Relaxed point defects in Li14Zn12N13 (R3)

Each is one defect in a periodic cell, named by the atoms that it adds and removes. Nearby atoms may have rearranged, and its site needn't be the most stable one. Unless it was free, the lattice is the bulk crystal's, which may come from another functional.

One N vacancy (Li28N25Zn24), relaxed in r2SCAN:
77
Lattice="6.186 3.5715 -5.6038 -6.186 3.5715 -5.6038 0 7.143 5.6038" pbc="T T T"
N -0.009 7.149 -9.062
Zn 1.38 5.753 -8.387
Zn -1.905 6.617 -8.395
Zn 0.299 8.991 -8.342
Li -2.315 4.647 -7.025
Li 3.273 6.282 -6.987
Li -0.984 10.472 -6.988
Li -0.001 7.095 -6.935
N -4.24 4.137 -6.302
N 4.709 4.977 -6.32
N 1.403 5.763 -6.288
N -1.904 6.593 -6.265
N 0.481 9.06 -6.312
N -0.496 12.344 -6.307
Zn -3.786 6.03 -5.779
Li 6.138 3.582 -5.597
Zn 2.822 4.411 -5.592
Zn -0.465 5.166 -5.574
Zn 1.912 7.677 -5.572
Zn -1.448 8.54 -5.591
Zn 0.897 10.984 -5.589
Li -4.379 3.993 -4.297
Li 4.774 4.896 -4.304
Li -2.847 9.954 -4.256
Li -0.491 12.448 -4.266
Li -0.919 3.229 -4.249
Li -1.754 6.642 -4.158
Li 3.831 8.268 -4.226
Li 1.371 5.801 -4.129
Li 0.482 8.992 -4.137
N -2.889 2.748 -3.527
N 2.843 4.395 -3.488
N -0.497 5.167 -3.502
N 5.27 6.865 -3.524
N 1.953 7.701 -3.523
N -1.457 8.542 -3.518
N 0.955 10.983 -3.507
N -2.374 11.839 -3.509
Zn 3.342 6.332 -2.851
Zn 0.933 3.802 -2.783
Zn -2.259 4.525 -2.775
Li 0.029 7.139 -2.793
Zn 2.417 9.601 -2.8
Zn -0.942 10.459 -2.848
Zn -3.28 8.209 -2.711
Li 1.856 7.662 -1.476
Li -1.276 8.481 -1.456
Li 0.419 1.809 -1.352
Li 2.845 4.464 -1.418
Li -0.435 5.323 -1.442
Li 0.951 10.947 -1.408
Li -3.801 6.054 -1.328
Li -4.865 9.418 -1.288
Li 4.328 10.21 -1.336
N 0.971 3.84 -0.672
N -2.385 4.693 -0.74
N 3.327 6.326 -0.721
N 0.021 7.139 -0.666
N -3.341 7.958 -0.708
N 2.379 9.625 -0.7
N -0.927 10.413 -0.72
Zn -0.962 3.291 -0.055
Zn -2.819 9.883 -0.051
Zn 1.426 5.808 0.005
Zn -1.859 6.631 0
Zn 3.793 8.268 -0.04
Zn 0.521 9.021 0.008
Li 0.903 3.896 1.382
Li 0.003 7.147 1.436
Li -3.357 7.968 1.391
Li 2.396 9.624 1.404
N 1.429 5.77 2.12
N -1.895 6.605 2.097
N 0.479 9.047 2.121
Zn -0.488 5.232 2.845
Zn 1.928 7.712 2.825
Zn -1.453 8.514 2.822
